Relaxed crystal structures

NaNiBO3 (C2/c), relaxed in r2SCAN+U:
{"group": "C2/c", "cell": {"a": 4.967, "b": 8.753, "c": 5.52, "beta": 102.41}, "sites": [["Na", "4e", 0, 0.3354, 0.25], ["Ni", "4a", 0, 0, 0], ["B", "4e", 0, 0.6686, 0.25], ["O", "4e", 0, 0.8259, 0.25], ["O", "8f", 0.2201, 0.4091, 0.6951]]}

NiBO3 (Cmcm), relaxed in r2SCAN+U:
{"group": "Cmcm", "cell": {"a": 3.116, "b": 8.607, "c": 7.093}, "sites": [["Ni", "4a", 0, 0, 0], ["B", "4c", 0, 0.2713, 0.25], ["O", "4c", 0, 0.1175, 0.25], ["O", "8f", 0, 0.3678, 0.0945]]}

NaNiO2 (I-42d), relaxed in r2SCAN+U:
{"group": "I-42d", "cell": {"a": 5.161, "c": 7.618}, "sites": [["Na", "4a", 0, 0, 0], ["Ni", "4b", 0, 0, 0.5], ["O", "8d", 0.3259, 0.25, 0.125]]}
